Relaxed structures from a DFT study of interstitial C at the coherent interface of C54 TiSi2(001) with O-terminated α-quartz SiO2(0001)

They can include metastable forms and reference structures, such as a clean host or a free molecule. Learned potentials proposed many of the starting structures, and made any amorphous part.

A periodic cell (CO36Si53Ti19), relaxed in r2SCAN with the first 18 atoms held:
109
Lattice="7.1153 4.1324 0 -7.1577 4.1324 0 -1.769 0.4366 24.2586" pbc="T T T"
Si -3.811 5.605 0.044
Si -1.422 1.471 0.061
Si 0.935 5.606 0.055
Si -5.928 4.084 0.247
Si -1.172 4.086 0.249
Si 3.59 4.079 0.243
Si -2.284 0.858 21.632
Si -4.676 4.954 21.62
Si 0.068 4.98 21.626
O -5.15 3.595 22.317
O -0.385 3.609 22.315
O -2.787 7.751 22.315
O -2.396 1.996 22.814
O -4.781 6.104 22.794
O -0.05 6.122 22.802
Ti -5.499 3.092 24.097
Ti -0.74 3.095 24.093
Ti -3.137 7.232 24.092
Ti -0.18 0.649 2.188
Si -2.575 2.044 2.244
Si 2.19 2.047 2.237
Ti -2.582 4.785 2.19
Ti 2.177 4.784 2.188
Si -0.214 6.184 2.24
Si -4.952 3.353 2.269
Si -0.192 3.354 2.265
Si 4.564 3.36 2.27
Si -0.129 2.023 4.361
Si -2.591 3.386 4.356
Si 2.171 3.38 4.351
Ti -4.937 4.771 4.373
Ti -0.189 4.778 4.367
Ti 4.576 4.775 4.386
Si -2.543 6.161 4.379
Si 2.223 6.152 4.379
Si -0.237 7.514 4.357
Si 0.972 1.265 6.47
Ti -1.369 2.668 6.479
Ti 3.378 2.693 6.518
Si -3.725 4.077 6.5
Si 1.029 4.106 6.464
Si 5.802 4.077 6.513
Si -1.414 5.429 6.487
Si 3.343 5.434 6.517
Ti 0.982 6.815 6.509
Ti 1.084 2.686 8.531
Si -6.091 4.085 8.646
Si -1.331 4.07 8.551
Si -3.768 5.413 8.617
Si 0.982 5.413 8.643
Ti -1.404 6.812 8.649
Si -1.365 1.256 8.651
Ti -3.667 2.664 8.658
Si 3.429 4.116 8.695
Si -0.167 3.131 10.512
Si -4.958 3.303 10.677
Ti -2.553 4.745 10.716
Si -0.142 6.142 10.739
Si 2.19 1.956 10.751
Si 4.563 3.456 10.815
Si -2.414 1.992 10.946
Ti -7.222 4.715 10.935
Ti 2.07 4.687 10.875
C -0.423 4.558 11.662
Si 3.242 2.95 12.686
Si -1.449 3.449 12.705
Ti -4.931 4.482 12.78
O 2.468 4.454 13.013
O -6.934 4.707 12.953
O -2.664 4.456 13.352
O -5.038 2.849 13.797
O -0.721 2.753 13.988
O -2.962 6.957 14.058
Si 2.446 5.527 14.304
Si -0.033 1.332 14.365
Si -2.431 5.54 14.603
O -5.671 5.593 14.973
O -0.902 5.61 15.025
O 3.916 5.556 14.964
O -0.863 0.567 15.511
O 1.498 4.873 15.454
O -3.301 4.928 15.802
Si 0.075 5.027 16.181
Si 4.794 4.972 16.175
Si -4.827 5.086 16.287
O -0.444 3.615 16.756
O 4.226 3.605 16.805
O -5.339 3.673 16.819
O -2.258 1.902 17.387
O 0.062 6.02 17.45
O -4.893 6.159 17.477
Si -1.356 3.09 17.993
Si 3.31 3.121 18.052
Si 0.922 7.23 18.066
O -2.326 4.23 18.59
O 2.408 4.313 18.63
O -7.178 4.22 18.658
O -5.197 2.631 19.244
O -0.408 2.587 19.198
O -2.887 6.679 19.209
Si -7.059 5.33 19.837
Si -2.301 5.3 19.809
Si 2.462 5.372 19.85
O -5.542 5.464 20.348
O -0.796 5.486 20.35
O -3.139 1.383 20.363
O -3.169 4.806 21.071
O -7.924 4.88 21.114
O 1.587 4.872 21.101

A periodic cell (CO36Si53Ti19), relaxed in r2SCAN with the first 18 atoms held:
109
Lattice="7.1153 4.1324 0 -7.1577 4.1324 0 -1.769 0.4366 24.2586" pbc="T T T"
Si -3.811 5.605 0.044
Si -1.422 1.471 0.061
Si 0.935 5.606 0.055
Si -5.928 4.084 0.247
Si -1.172 4.086 0.249
Si 3.59 4.079 0.243
Si -2.284 0.858 21.632
Si -4.676 4.954 21.62
Si 0.068 4.98 21.626
O -5.15 3.595 22.317
O -0.385 3.609 22.315
O -2.787 7.751 22.315
O -2.396 1.996 22.814
O -4.781 6.104 22.794
O -0.05 6.122 22.802
Ti -5.499 3.092 24.097
Ti -0.74 3.095 24.093
Ti -3.137 7.232 24.092
Ti -0.176 0.661 2.197
Si 2.193 2.051 2.24
Ti -2.574 4.792 2.196
Ti 2.184 4.792 2.186
Si -0.205 6.187 2.244
Si -2.564 2.058 2.251
Si -4.945 3.37 2.272
Si -0.191 3.363 2.277
Si 4.566 3.363 2.272
Si 2.184 3.389 4.348
Si -0.125 2.036 4.394
Si -2.571 3.391 4.371
Ti -4.932 4.785 4.385
Ti -0.172 4.787 4.388
Ti 4.591 4.779 4.386
Si -2.512 6.161 4.384
Si 2.231 6.166 4.367
Si -0.233 7.526 4.365
Si 0.989 1.285 6.522
Ti -1.361 2.692 6.542
Ti 3.399 2.7 6.49
Si -3.701 4.115 6.499
Si 1.049 4.066 6.485
Si 5.823 4.098 6.534
Si -1.394 5.447 6.528
Si 3.36 5.457 6.478
Ti 1.009 6.838 6.49
Ti -3.668 2.696 8.616
Ti 1.034 2.685 8.649
Si 3.426 4.107 8.586
Si -3.741 5.449 8.61
Si 1.044 5.412 8.556
Si -1.368 1.289 8.726
Si -6.057 4.064 8.674
Si -1.301 4.089 8.688
Ti -1.347 6.824 8.682
Si -4.915 3.235 10.713
Si 4.368 3.578 10.727
Si 0.131 5.926 10.729
Si -4.929 6.018 10.719
Si -0.111 3.464 10.816
Ti 2.226 4.704 10.788
Ti -2.522 4.879 10.754
Si -2.641 1.935 10.883
Ti -7.303 4.621 10.915
C -1.335 6.809 11.081
Si -1.571 3.095 12.544
Si 2.872 2.938 12.788
Ti -5.005 4.483 12.764
O -6.957 4.701 12.966
O -2.545 4.458 13.071
O 2.27 4.476 13.092
O -5.051 2.897 13.849
O -2.964 6.939 13.801
O -0.89 2.677 13.984
Si -0.109 1.306 14.38
Si -2.439 5.512 14.372
Si 2.373 5.564 14.357
O -0.957 5.611 14.942
O 3.858 5.517 14.971
O -5.804 5.67 15.06
O -0.93 0.489 15.495
O -3.392 4.903 15.52
O 1.435 4.929 15.517
Si 4.749 4.938 16.174
Si -4.84 5.054 16.224
Si -0.028 5.062 16.159
O -0.531 3.643 16.727
O -5.33 3.63 16.766
O 4.181 3.566 16.78
O -2.278 1.869 17.385
O -0.048 6.073 17.413
O -4.809 6.047 17.484
Si -1.39 3.075 17.982
Si 0.908 7.22 18.02
Si 3.316 3.071 18.056
O -7.147 4.235 18.633
O -2.36 4.208 18.593
O 2.39 4.241 18.644
O -5.215 2.572 19.182
O -0.407 2.586 19.165
O -2.854 6.677 19.211
Si -7.053 5.335 19.821
Si -2.299 5.285 19.808
Si 2.454 5.337 19.834
O -5.541 5.47 20.349
O -0.793 5.462 20.339
O -3.151 1.37 20.358
O -3.169 4.805 21.074
O -7.93 4.887 21.091
O 1.586 4.872 21.103

A periodic cell (CO36Si53Ti19), relaxed in r2SCAN with the first 18 atoms held:
109
Lattice="7.1153 4.1324 0 -7.1577 4.1324 0 -1.769 0.4366 24.2586" pbc="T T T"
Si -3.811 5.605 0.044
Si -1.422 1.471 0.061
Si 0.935 5.606 0.055
Si -5.928 4.084 0.247
Si -1.172 4.086 0.249
Si 3.59 4.079 0.243
Si -2.284 0.858 21.632
Si -4.676 4.954 21.62
Si 0.068 4.98 21.626
O -5.15 3.595 22.317
O -0.385 3.609 22.315
O -2.787 7.751 22.315
O -2.396 1.996 22.814
O -4.781 6.104 22.794
O -0.05 6.122 22.802
Ti -5.499 3.092 24.097
Ti -0.74 3.095 24.093
Ti -3.137 7.232 24.092
Ti -0.157 0.693 2.189
Si -2.553 2.091 2.236
Si 2.206 2.082 2.226
Ti -2.557 4.822 2.186
Ti 2.2 4.826 2.178
Si -0.192 6.225 2.232
Si -4.924 3.399 2.264
Si -0.168 3.391 2.264
Si 4.59 3.394 2.261
Si 2.199 3.432 4.327
Si -0.202 7.568 4.349
Si -0.107 2.072 4.373
Si -2.549 3.428 4.351
Ti -4.908 4.824 4.367
Ti -0.151 4.822 4.358
Ti 4.605 4.82 4.362
Si -2.495 6.196 4.352
Si 2.253 6.205 4.355
Ti 3.433 2.765 6.441
Si 1.035 1.364 6.489
Ti -1.325 2.766 6.512
Si -3.671 4.156 6.477
Si 1.095 4.16 6.458
Si 5.837 4.182 6.481
Si -1.362 5.491 6.471
Si 3.388 5.502 6.477
Ti 1.04 6.893 6.48
Ti -3.638 2.746 8.601
Ti 1.031 2.785 8.596
Si -6.045 4.125 8.628
Si 3.463 4.148 8.558
Si -3.692 5.523 8.551
Si 1.066 5.494 8.601
Ti -1.279 6.887 8.558
Si -1.297 1.397 8.681
Si -1.292 4.18 8.659
Si 2.188 1.919 10.568
Si 4.785 3.684 10.566
Si -4.87 3.349 10.676
Si 0.014 6.162 10.699
Si -0.122 3.653 10.815
Ti 2.314 4.674 10.811
Ti -2.555 5.034 10.764
Ti -0.023 0.711 10.88
Si -2.581 2 10.879
C 3.543 2.757 11.49
Si -1.558 3.183 12.562
Ti -5.068 4.451 12.814
O -7.003 4.726 12.967
Si 2.852 2.857 13.124
O -2.545 4.517 13.126
O 2.299 4.466 13.148
O -5.138 2.883 13.88
O -0.885 2.709 13.992
O -3.033 6.927 14.192
Si -0.142 1.318 14.4
Si 2.339 5.561 14.403
Si -2.472 5.454 14.529
O 3.816 5.582 15.033
O -0.977 5.544 15.054
O -5.86 5.617 15.149
O -0.992 0.491 15.485
O -3.432 4.738 15.608
O 1.429 4.899 15.571
Si 4.709 4.936 16.202
Si -0.022 5 16.24
Si -4.88 4.987 16.287
O -5.4 3.572 16.817
O -0.508 3.567 16.779
O 4.15 3.569 16.827
O -2.297 1.842 17.434
O -4.812 6.003 17.528
O -0.064 5.994 17.508
Si -1.404 3.041 18.025
Si 3.292 3.05 18.088
Si 0.867 7.173 18.086
O -2.362 4.196 18.612
O -7.185 4.199 18.683
O 2.356 4.212 18.68
O -5.225 2.56 19.233
O -0.429 2.564 19.217
O -2.863 6.668 19.238
Si -2.299 5.277 19.821
Si -7.06 5.314 19.851
Si 2.452 5.318 19.857
O -5.538 5.459 20.346
O -0.787 5.461 20.34
O -3.142 1.355 20.351
O -3.163 4.799 21.091
O -7.918 4.876 21.136
O 1.596 4.862 21.137

A periodic cell (CO36Si53Ti19), relaxed in r2SCAN with the first 18 atoms held:
109
Lattice="7.1153 4.1324 0 -7.1577 4.1324 0 -1.769 0.4366 24.2586" pbc="T T T"
Si -3.811 5.605 0.044
Si -1.422 1.471 0.061
Si 0.935 5.606 0.055
Si -5.928 4.084 0.247
Si -1.172 4.086 0.249
Si 3.59 4.079 0.243
Si -2.284 0.858 21.632
Si -4.676 4.954 21.62
Si 0.068 4.98 21.626
O -5.15 3.595 22.317
O -0.385 3.609 22.315
O -2.787 7.751 22.315
O -2.396 1.996 22.814
O -4.781 6.104 22.794
O -0.05 6.122 22.802
Ti -5.499 3.092 24.097
Ti -0.74 3.095 24.093
Ti -3.137 7.232 24.092
Ti -0.174 0.694 2.194
Si -2.57 2.092 2.243
Si 2.191 2.088 2.236
Ti -2.575 4.827 2.194
Ti 2.184 4.822 2.187
Si -0.211 6.221 2.242
Si -4.944 3.4 2.27
Si -0.187 3.401 2.276
Si 4.568 3.395 2.273
Si -0.171 2.084 4.379
Si -2.617 3.438 4.361
Si 2.143 3.435 4.353
Ti -4.973 4.831 4.374
Ti -0.219 4.833 4.386
Ti 4.548 4.826 4.377
Si -2.562 6.212 4.387
Si 2.197 6.207 4.361
Si -0.271 7.575 4.358
Si 0.953 1.376 6.484
Ti -1.401 2.776 6.518
Ti 3.353 2.777 6.515
Si -3.748 4.191 6.486
Si 1.013 4.164 6.486
Si 5.767 4.171 6.517
Si -1.444 5.519 6.525
Si 3.318 5.515 6.472
Ti 0.965 6.901 6.473
Ti -3.713 2.779 8.571
Ti 0.948 2.779 8.621
Si -6.196 4.154 8.567
Si 3.349 4.204 8.627
Si -3.817 5.531 8.649
Si 0.943 5.526 8.593
Si -1.421 1.401 8.671
Si -1.393 4.187 8.681
Ti -1.442 6.913 8.678
Si -5.033 3.34 10.526
Si 2.04 2.062 10.668
Si 4.543 3.748 10.725
Si -0.095 6.144 10.703
Ti -0.184 0.639 10.799
Si -0.121 3.63 10.753
Ti 2.169 4.899 10.842
Si -2.622 2.065 10.853
Ti -2.749 4.828 10.887
C -4.314 5.749 12.22
Si -1.38 3.13 12.541
Si 3.586 3.142 12.707
Ti -5.35 4.11 12.759
O -7.202 4.614 12.936
O 2.545 4.417 13.078
O -2.075 4.58 13.052
O -5.114 2.702 13.954
O -0.766 2.671 14.005
O -2.642 6.995 14.03
Si -0.091 1.257 14.378
Si 2.483 5.401 14.42
Si -2.213 5.485 14.43
O -5.679 5.445 14.838
O 3.966 5.509 15.022
O -0.774 5.569 15.095
O -3.27 4.812 15.454
O -0.809 0.549 15.623
O 1.583 4.694 15.565
Si -4.736 4.995 16.112
Si 4.836 4.935 16.248
Si 0.146 4.946 16.255
O -5.234 3.618 16.767
O -0.436 3.555 16.807
O 4.29 3.554 16.835
O -4.784 6.082 17.302
O -2.274 1.867 17.454
O 0.155 5.979 17.487
Si -6.1 3.09 18.033
Si -1.362 3.056 18.039
Si 3.314 3.055 18.019
O -7.092 4.212 18.626
O -2.326 4.216 18.597
O 2.39 4.231 18.613
O -5.115 2.604 19.212
O -0.412 2.562 19.24
O -2.926 6.636 19.219
Si -7.044 5.295 19.837
Si -2.306 5.279 19.823
Si 2.472 5.319 19.82
O -3.133 1.335 20.344
O -5.529 5.459 20.342
O -0.803 5.485 20.353
O -7.923 4.843 21.103
O -3.164 4.785 21.089
O 1.579 4.865 21.077

A periodic cell (CO36Si53Ti19), relaxed in r2SCAN with the first 18 atoms held:
109
Lattice="7.1153 4.1324 0 -7.1577 4.1324 0 -1.769 0.4366 24.2586" pbc="T T T"
Si -3.811 5.605 0.044
Si -1.422 1.471 0.061
Si 0.935 5.606 0.055
Si -5.928 4.084 0.247
Si -1.172 4.086 0.249
Si 3.59 4.079 0.243
Si -2.284 0.858 21.632
Si -4.676 4.954 21.62
Si 0.068 4.98 21.626
O -5.15 3.595 22.317
O -0.385 3.609 22.315
O -2.787 7.751 22.315
O -2.396 1.996 22.814
O -4.781 6.104 22.794
O -0.05 6.122 22.802
Ti -5.499 3.092 24.097
Ti -0.74 3.095 24.093
Ti -3.137 7.232 24.092
Ti -0.167 0.688 2.193
Si -2.56 2.088 2.241
Si 2.2 2.082 2.241
Ti -2.568 4.819 2.195
Ti 2.193 4.815 2.189
Si -0.205 6.214 2.24
Si -4.937 3.393 2.271
Si -0.18 3.392 2.274
Si 4.575 3.385 2.271
Si -0.132 2.074 4.38
Si -2.583 3.429 4.368
Si 2.176 3.422 4.363
Ti -4.94 4.817 4.38
Ti -0.174 4.82 4.381
Ti 4.583 4.817 4.37
Si -2.53 6.195 4.386
Si 2.236 6.195 4.362
Si -0.234 7.562 4.352
Si 0.995 1.372 6.507
Ti -1.357 2.744 6.519
Ti 3.397 2.758 6.525
Si 1.054 4.143 6.51
Si -3.706 4.175 6.497
Si 5.81 4.159 6.492
Si -1.397 5.48 6.504
Si 3.351 5.48 6.483
Ti 1.007 6.886 6.466
Ti -3.638 2.736 8.579
Si -6.134 4.146 8.576
Si 1.008 5.518 8.589
Ti -1.393 6.896 8.606
Si -1.327 1.356 8.677
Ti 1.041 2.757 8.668
Si -1.315 4.141 8.652
Si 3.419 4.174 8.662
Si -3.765 5.541 8.676
Si -4.791 3.54 10.499
Si 4.638 3.553 10.733
Si -0.225 6.057 10.651
Si -2.514 1.955 10.843
Si -0.105 3.566 10.785
Ti -2.565 4.832 10.763
Ti 2.17 4.979 10.837
Si 2.118 1.976 10.921
Ti -7.237 4.68 10.864
C 1.083 6.862 11.604
Si 3.307 3.119 12.514
Si -1.436 3.071 12.551
Ti -5.288 4.061 12.841
O -2.359 4.433 13.045
O -7.158 4.608 13.028
O 2.493 4.511 13.05
O -3.106 6.749 13.895
O -0.785 2.692 14.029
O -4.872 2.823 14.139
Si -0.058 1.3 14.42
Si -2.368 5.401 14.39
Si 2.516 5.417 14.436
O -5.624 5.492 14.839
O -0.885 5.615 14.95
O 4.003 5.329 15.021
O 1.494 4.769 15.51
O -3.252 4.758 15.576
O -0.744 0.583 15.683
Si -4.74 4.997 16.156
Si 0.037 5.019 16.155
Si 4.881 4.898 16.289
O -0.52 3.627 16.741
O -5.282 3.642 16.801
O -2.792 7.643 16.888
O -4.792 6.105 17.322
O -2.288 1.879 17.447
O 0.042 6.043 17.396
Si -1.375 3.084 18.008
Si 3.331 3.051 18.043
Si 0.941 7.219 18.029
O -7.144 4.214 18.642
O -2.346 4.213 18.614
O 2.41 4.245 18.598
O -5.196 2.572 19.2
O -0.381 2.584 19.177
O -2.945 6.632 19.267
Si -7.047 5.322 19.825
Si -2.31 5.271 19.841
Si 2.461 5.318 19.818
O -5.527 5.454 20.334
O -3.148 1.349 20.352
O -0.801 5.481 20.35
O -3.16 4.771 21.108
O 1.577 4.847 21.075
O -7.926 4.887 21.097

A periodic cell (CO36Si53Ti19), relaxed in r2SCAN with the first 18 atoms held:
109
Lattice="7.1153 4.1324 0 -7.1577 4.1324 0 -1.769 0.4366 24.2586" pbc="T T T"
Si -3.811 5.605 0.044
Si -1.422 1.471 0.061
Si 0.935 5.606 0.055
Si -5.928 4.084 0.247
Si -1.172 4.086 0.249
Si 3.59 4.079 0.243
Si -2.284 0.858 21.632
Si -4.676 4.954 21.62
Si 0.068 4.98 21.626
O -5.15 3.595 22.317
O -0.385 3.609 22.315
O -2.787 7.751 22.315
O -2.396 1.996 22.814
O -4.781 6.104 22.794
O -0.05 6.122 22.802
Ti -5.499 3.092 24.097
Ti -0.74 3.095 24.093
Ti -3.137 7.232 24.092
Ti -0.178 0.689 2.193
Si 2.191 2.08 2.246
Ti -2.578 4.819 2.198
Ti 2.182 4.82 2.193
Si -0.215 6.217 2.244
Si -2.569 2.086 2.25
Si -4.954 3.395 2.281
Si -0.189 3.397 2.275
Si 4.564 3.394 2.279
Si -0.181 2.086 4.375
Si -2.622 3.433 4.377
Si 2.138 3.431 4.366
Ti -4.973 4.823 4.393
Ti -0.21 4.824 4.383
Ti 4.538 4.827 4.39
Si -2.562 6.204 4.389
Si 2.198 6.204 4.386
Si -0.27 7.567 4.36
Si 0.961 1.435 6.482
Ti -1.402 2.753 6.533
Ti 3.366 2.769 6.52
Si -3.761 4.15 6.535
Si 1.027 4.169 6.507
Si 5.771 4.177 6.498
Si -1.45 5.473 6.5
Si 3.302 5.51 6.539
Ti 0.949 6.9 6.495
Si -6.222 4.27 8.546
Si -3.841 5.511 8.646
Si 0.886 5.506 8.642
Ti -1.445 6.897 8.595
Si -1.407 1.363 8.716
Ti -3.772 2.77 8.707
Ti 0.975 2.806 8.687
Si -1.399 4.152 8.653
Si 3.416 4.175 8.676
Si -5.575 3.14 10.468
Ti -2.693 4.705 10.733
Si 2.111 1.911 10.779
Si 4.58 3.406 10.759
Si -0.163 3.717 10.807
Ti 2.227 4.824 10.825
Si -2.46 1.775 10.948
Si -0.453 6.148 10.857
Ti -0.163 0.583 11.001
C -3.91 2.865 11.097
Si 3.203 2.879 12.585
Si -1.332 3.033 12.613
Ti -4.867 4.187 12.644
O 2.484 4.365 13.031
O -6.861 4.604 12.971
O -2.46 4.255 13.132
O -4.994 2.733 13.85
O -3.004 6.699 13.914
O -0.622 2.643 14.045
Si 2.516 5.406 14.333
Si 0.091 1.224 14.395
Si -2.339 5.321 14.425
O 4.017 5.418 14.918
O -5.543 5.502 14.946
O -0.827 5.5 14.897
O -7.909 4.611 15.549
O 1.57 4.798 15.503
O -3.191 4.712 15.649
Si 0.101 4.989 16.136
Si 4.89 4.905 16.17
Si -4.679 4.965 16.229
O -5.247 3.591 16.803
O -0.424 3.601 16.753
O 4.306 3.55 16.799
O -2.222 1.871 17.35
O -4.731 6.047 17.413
O 0.038 6.038 17.358
Si -1.342 3.067 17.978
Si 3.374 3.067 18.03
Si 0.943 7.194 18.02
O -7.131 4.204 18.622
O -2.322 4.196 18.584
O 2.43 4.229 18.614
O -5.216 2.548 19.207
O -0.394 2.56 19.179
O -2.844 6.659 19.216
Si -7.048 5.302 19.818
Si -2.291 5.267 19.807
Si 2.462 5.305 19.829
O -5.536 5.45 20.34
O -0.787 5.461 20.338
O -3.147 1.357 20.355
O -3.168 4.792 21.069
O 1.584 4.839 21.092
O -7.93 4.865 21.089

A slab (CO36Si53Ti19), relaxed in r2SCAN with the first 18 atoms held:
109
Lattice="7.1153 4.1324 0 -7.1577 4.1324 0 0 0 37.04" pbc="T T F"
Si -4.676 4.954 15.169
Si 0.068 4.98 15.175
Si 4.831 4.99 15.181
O -5.15 3.595 15.866
O -0.385 3.609 15.864
O 4.371 3.619 15.863
O 2.377 1.972 16.343
O -2.396 1.996 16.363
O -0.05 6.122 16.351
Ti -0.74 3.095 17.642
Ti 4.021 3.1 17.641
Ti 1.616 7.224 17.646
Si -3.191 1.908 17.869
Si 1.578 1.91 17.852
Si -0.834 6.043 17.862
Si -0.539 0.388 18.054
Si -2.941 4.523 18.057
Si 1.821 4.516 18.051
O -0.459 1.628 6.485
O -2.864 5.768 6.491
O 1.909 5.769 6.486
O -0.681 2.889 7.469
O 4.079 2.896 7.476
O 1.687 7.029 7.472
Si -0.055 1.504 8.045
Si -2.456 5.641 8.05
Si 2.308 5.642 8.047
O 1.453 1.465 8.557
O -0.947 5.594 8.556
O 3.814 5.597 8.563
O -0.905 0.633 9.106
O -3.308 4.774 9.112
O 1.453 4.772 9.104
Si -4.786 4.985 9.725
Si -0.023 4.981 9.72
Si 4.736 4.978 9.725
O -5.322 3.573 10.292
O -0.553 3.565 10.284
O 4.198 3.567 10.294
O -2.348 1.848 10.997
O 2.395 1.858 10.995
O 0.001 5.983 10.993
Si -1.418 3.039 11.551
Si 3.329 3.042 11.557
Si 0.926 7.174 11.555
O 0.027 0.054 12.186
O -2.357 4.19 12.172
O 2.397 4.194 12.187
O -0.422 2.546 12.726
O 4.317 2.539 12.733
O 1.922 6.68 12.729
Si 0.103 1.162 13.361
Si -2.299 5.29 13.355
Si 2.457 5.301 13.364
O 1.61 1.321 13.904
O -0.797 5.472 13.904
O 3.959 5.484 13.915
O -3.164 4.827 14.638
O 1.583 4.858 14.648
O -0.771 0.734 14.65
Ti -4.344 5.244 20.008
Ti 0.414 5.24 20.003
Ti 5.172 5.244 20.007
Si -4.337 2.509 20.062
Si 0.425 2.506 20.059
Si -1.961 3.817 20.088
Si 2.794 3.816 20.088
Si -1.98 6.643 20.059
Si 0.396 7.95 20.085
Ti 0.438 1.104 22.204
Si -1.92 2.488 22.197
Si 2.846 2.49 22.207
Si -4.373 3.85 22.185
Si 0.389 3.847 22.178
Si 5.139 3.855 22.177
Ti -1.966 5.244 22.203
Ti 2.793 5.24 22.204
Si 0.448 6.619 22.19
Si -0.8 1.764 24.318
Ti -3.149 3.18 24.333
Ti 1.603 3.163 24.332
Si -5.492 4.568 24.34
Si -0.733 4.58 24.319
Si 4.017 4.564 24.332
Si -3.198 5.904 24.342
Si 1.558 5.908 24.334
Ti -0.789 7.29 24.303
Si -0.68 0.405 26.405
Ti -0.791 3.194 26.42
Si 1.612 1.81 26.503
Ti 4.001 3.166 26.481
Si -3.133 4.555 26.522
Si 1.621 4.554 26.47
Si -0.802 5.923 26.481
Si 3.943 5.931 26.464
Ti 1.632 7.283 26.5
Si 0.29 2.457 28.5
Ti 5.214 5.162 28.509
Si -6.584 3.88 28.578
Si 2.756 3.925 28.568
Si -1.944 3.991 28.63
Si -1.946 6.503 28.632
Ti 0.435 5.224 28.65
Ti -4.398 5.284 28.699
Si 2.865 6.453 28.735
C -0.928 7.622 29.709
Si 1.515 3.125 30.372
Ti -0.209 1.088 30.533
Si -2.651 2.725 30.453

A slab (CO36Si53Ti19), relaxed in r2SCAN with the first 18 atoms held:
109
Lattice="7.1153 4.1324 0 -7.1577 4.1324 0 0 0 37.04" pbc="T T F"
Si -4.676 4.954 15.169
Si 0.068 4.98 15.175
Si 4.831 4.99 15.181
O -5.15 3.595 15.866
O -0.385 3.609 15.864
O 4.371 3.619 15.863
O 2.377 1.972 16.343
O -2.396 1.996 16.363
O -0.05 6.122 16.351
Ti -0.74 3.095 17.642
Ti 4.021 3.1 17.641
Ti 1.616 7.224 17.646
Si -3.191 1.908 17.869
Si 1.578 1.91 17.852
Si -0.834 6.043 17.862
Si -0.539 0.388 18.054
Si -2.941 4.523 18.057
Si 1.821 4.516 18.051
O -0.46 1.627 6.484
O -2.864 5.767 6.49
O 1.908 5.77 6.485
O -0.682 2.888 7.468
O 4.078 2.896 7.474
O 1.686 7.029 7.471
Si -0.056 1.504 8.044
Si -2.457 5.641 8.049
Si 2.308 5.642 8.046
O 1.452 1.466 8.557
O -0.948 5.594 8.556
O 3.813 5.597 8.562
O -0.906 0.633 9.105
O -3.309 4.773 9.111
O 1.452 4.772 9.104
Si -4.787 4.985 9.724
Si -0.024 4.981 9.719
Si 4.735 4.978 9.725
O -5.324 3.573 10.291
O -0.555 3.565 10.284
O 4.198 3.567 10.293
O -2.348 1.848 10.997
O 2.395 1.857 10.995
O 0 5.982 10.992
Si -1.418 3.038 11.55
Si 3.328 3.041 11.557
Si 0.926 7.173 11.554
O 0.027 0.053 12.186
O -2.357 4.188 12.174
O 2.397 4.193 12.188
O -0.422 2.545 12.725
O 4.318 2.538 12.732
O 1.923 6.679 12.728
Si 0.103 1.162 13.361
Si -2.298 5.289 13.355
Si 2.457 5.301 13.364
O 1.61 1.32 13.903
O -0.797 5.472 13.904
O 3.959 5.484 13.915
O -3.164 4.828 14.639
O 1.583 4.858 14.648
O -0.771 0.734 14.65
Ti -4.346 5.244 20.005
Ti 0.413 5.241 20.004
Ti 5.173 5.243 20.006
Si -4.338 2.506 20.061
Si 0.424 2.503 20.055
Si -1.963 3.816 20.087
Si 2.794 3.818 20.089
Si -1.979 6.641 20.061
Si 0.394 7.949 20.086
Ti 0.435 1.106 22.204
Si -1.913 2.485 22.197
Si 2.841 2.488 22.201
Si 0.389 3.846 22.175
Si -4.381 3.85 22.176
Si 5.143 3.852 22.175
Ti -1.971 5.237 22.207
Ti 2.789 5.241 22.206
Si 0.441 6.618 22.198
Si -0.804 1.762 24.33
Ti -3.158 3.176 24.314
Ti 1.604 3.16 24.329
Si -5.497 4.572 24.34
Si -0.742 4.556 24.314
Si 4.016 4.563 24.329
Si -3.197 5.904 24.334
Si 1.56 5.914 24.332
Ti -0.793 7.304 24.32
Si -0.801 5.901 26.424
Si 3.944 5.928 26.445
Si -0.702 0.41 26.469
Si 1.597 1.784 26.501
Ti -0.79 3.172 26.464
Ti 4.003 3.161 26.467
Si 1.628 4.545 26.45
Si -3.168 4.552 26.485
Ti 1.59 7.299 26.491
Si 0.366 2.463 28.537
Si -1.963 4.109 28.542
Si -1.785 6.606 28.536
Ti -1.96 1.151 28.643
Si 2.779 3.916 28.56
Ti 0.439 5.199 28.596
Si 2.772 6.451 28.563
Ti -4.368 5.26 28.693
Si 0.363 7.943 28.685
Si -3.005 3.049 30.366
Si 1.549 3.242 30.398
C -1.654 1.8 30.549
Ti 0.119 1.151 30.678
